Relaxed structures: LaYRh2Ge4

One point defect at a time was put into LaYRh2Ge4: Rh vacancy; Ge interstitial. The perfect cell has 32 atoms. Its lattice was held, and the atoms relaxed.

LaYRh2Ge4 (C2/m), relaxed in r2SCAN:
{"group": "C2/m", "cell": {"a": 16.672, "b": 8.922, "c": 4.361, "beta": 105.17}, "sites": [["Ge", "4i", 0.0796, 0.5, 0.5813], ["Ge", "4i", 0.0796, 0, 0.5798], ["Ge", "8j", 0.1989, 0.3468, 0.1991], ["La", "4g", 0, 0.2386, 0], ["Rh", "8j", 0.1499, 0.2537, 0.6499], ["Y", "4i", 0.2071, 0, 0.2071]]}

LaYRh2Ge4 (C2/m), relaxed in PBEsol:
{"group": "C2/m", "cell": {"a": 16.497, "b": 8.867, "c": 4.327, "beta": 105.21}, "sites": [["Ge", "4i", 0.0798, 0, 0.5794], ["Ge", "4i", 0.0806, 0.5, 0.5795], ["Ge", "8j", 0.1984, 0.3475, 0.1983], ["La", "4g", 0, 0.2381, 0], ["Rh", "8j", 0.1497, 0.2523, 0.6496], ["Y", "4i", 0.207, 0, 0.2069]]}

A neutral Rh vacancy in LaYRh2Ge4 (C2/m), 32-atom cell, relaxed in r2SCAN:
31
Lattice="-8.7228 0 0 0 -8.9222 0 2.1807 4.4611 8.0455" pbc="T T T"
La -4.345 -6.789 0.03
La -4.345 -2.146 0.003
La -0.013 -2.147 0.004
Ge -6.525 -4.477 1.297
Ge -2.208 -4.466 1.272
Ge -6.54 -0.008 1.274
Ge -2.184 0.02 1.268
Rh -6.535 -2.263 2.415
Rh -2.188 -2.254 2.412
Rh -6.584 -6.678 2.472
Rh -2.14 -6.669 2.489
Ge 0 -5.705 3.007
Ge -4.364 -5.875 3.242
Ge -4.358 -3.132 3.201
Ge -0.004 -3.029 3.208
Y -4.363 -0.035 3.324
Y 0.002 0.062 3.313
Y -6.546 -4.479 4.717
Y -2.177 -4.468 4.728
Ge -6.53 -1.385 4.834
Ge -2.188 -1.375 4.843
Ge -6.537 1.337 4.903
Ge -2.184 1.338 4.897
Rh -0.002 -2.155 5.615
Rh -4.354 -2.224 5.653
Rh -4.354 2.179 5.669
Ge 0.041 0.083 6.647
Ge -4.357 -4.482 6.78
Ge -0.009 -4.444 6.761
Ge -4.405 -0.023 6.782
La -6.557 -2.36 7.986

A neutral Rh vacancy in LaYRh2Ge4 (C2/m), 32-atom cell, relaxed in PBEsol:
31
Lattice="-8.6535 0 0 0 -8.8672 0 2.1634 4.4336 7.9595" pbc="T T T"
La -4.31 -6.755 0.017
La -4.323 -2.126 0.011
La -0.002 -2.129 0.012
Ge -2.18 0.009 1.247
Ge -6.433 -4.452 1.294
Ge -2.256 -4.442 1.268
Ge -6.472 -0.004 1.266
Rh -6.529 -6.647 2.439
Rh -2.119 -6.643 2.449
Rh -6.489 -2.239 2.387
Rh -2.161 -2.231 2.381
Ge 0.002 -5.697 3.04
Ge -4.325 -5.827 3.185
Ge -4.321 -3.107 3.158
Ge -0.003 -3.029 3.177
Y -4.323 -0.018 3.307
Y 0.001 0.034 3.255
Y -6.477 -4.443 4.668
Y -2.171 -4.438 4.674
Ge -6.482 -1.368 4.791
Ge -2.166 -1.361 4.796
Ge -6.525 1.344 4.867
Ge -2.121 1.336 4.865
Rh -4.318 -2.218 5.592
Rh -0.001 -2.157 5.575
Rh -4.316 2.177 5.598
Ge 0.056 0.131 6.52
Ge -4.324 -4.45 6.708
Ge -0.004 -4.452 6.661
Ge -4.406 -0.019 6.69
La 2.145 -2.345 7.916

A neutral Ge interstitial in LaYRh2Ge4 (C2/m), 32-atom cell, relaxed in r2SCAN:
33
Lattice="-8.7228 0 0 0 -8.9222 0 2.1807 4.4611 8.0455" pbc="T T T"
La -4.381 -6.869 0.101
La -0.111 -6.856 0.086
La -4.381 -2.053 0.101
La -0.111 -2.066 0.086
Ge -6.612 0 1.311
Ge -2.24 0 1.33
Ge -6.704 -4.461 1.373
Ge -2.136 -4.461 1.404
Rh -6.586 -6.65 2.426
Rh -6.586 -2.272 2.426
Rh -2.273 -6.66 2.469
Rh -2.273 -2.262 2.469
Ge -0.061 -5.789 3.219
Ge -0.061 -3.133 3.219
Ge -4.435 -5.828 3.294
Ge -4.435 -3.095 3.294
Y -0.064 0 3.334
Y -4.433 0 3.379
Y -6.594 -4.461 4.793
Y -2.262 -4.461 4.797
Ge -6.653 -1.474 4.792
Ge -2.199 -1.451 4.832
Ge -6.653 1.474 4.792
Ge -2.199 1.451 4.832
Rh -0.062 -2.226 5.66
Rh -4.43 -2.137 5.727
Rh -4.43 2.137 5.727
Rh -0.062 2.226 5.66
Ge -5.632 0 6.617
Ge -3.239 0 6.669
Ge -0.054 0 6.722
Ge -4.42 -4.461 6.817
Ge -0.078 -4.461 6.804

A neutral Ge interstitial in LaYRh2Ge4 (C2/m), 32-atom cell, relaxed in PBEsol:
33
Lattice="-8.6535 0 0 0 -8.8672 0 2.1634 4.4336 7.9595" pbc="T T T"
La -4.344 -6.836 0.101
La -0.112 -6.831 0.087
La -4.344 -2.031 0.101
La -0.112 -2.036 0.087
Ge -6.624 -4.434 1.319
Ge -6.557 0 1.299
Ge -2.225 0 1.32
Ge -2.148 -4.434 1.375
Rh -6.536 -6.617 2.386
Rh -2.251 -6.626 2.429
Rh -6.536 -2.25 2.386
Rh -2.251 -2.241 2.429
Ge -0.058 -5.756 3.182
Ge -0.058 -3.111 3.182
Ge -4.4 -5.793 3.26
Ge -4.4 -3.075 3.26
Y -0.064 0 3.299
Y -4.397 0 3.351
Y -6.545 -4.434 4.735
Y -2.241 -4.434 4.741
Ge -6.599 -1.459 4.737
Ge -6.599 1.459 4.737
Ge -2.184 -1.441 4.774
Ge -2.184 1.441 4.774
Rh -0.061 -2.223 5.604
Rh -0.061 2.223 5.604
Rh -4.396 -2.12 5.685
Rh -4.396 2.12 5.685
Ge -5.605 0 6.597
Ge -3.201 0 6.636
Ge -0.056 0 6.644
Ge -4.386 -4.434 6.735
Ge -0.076 -4.434 6.728
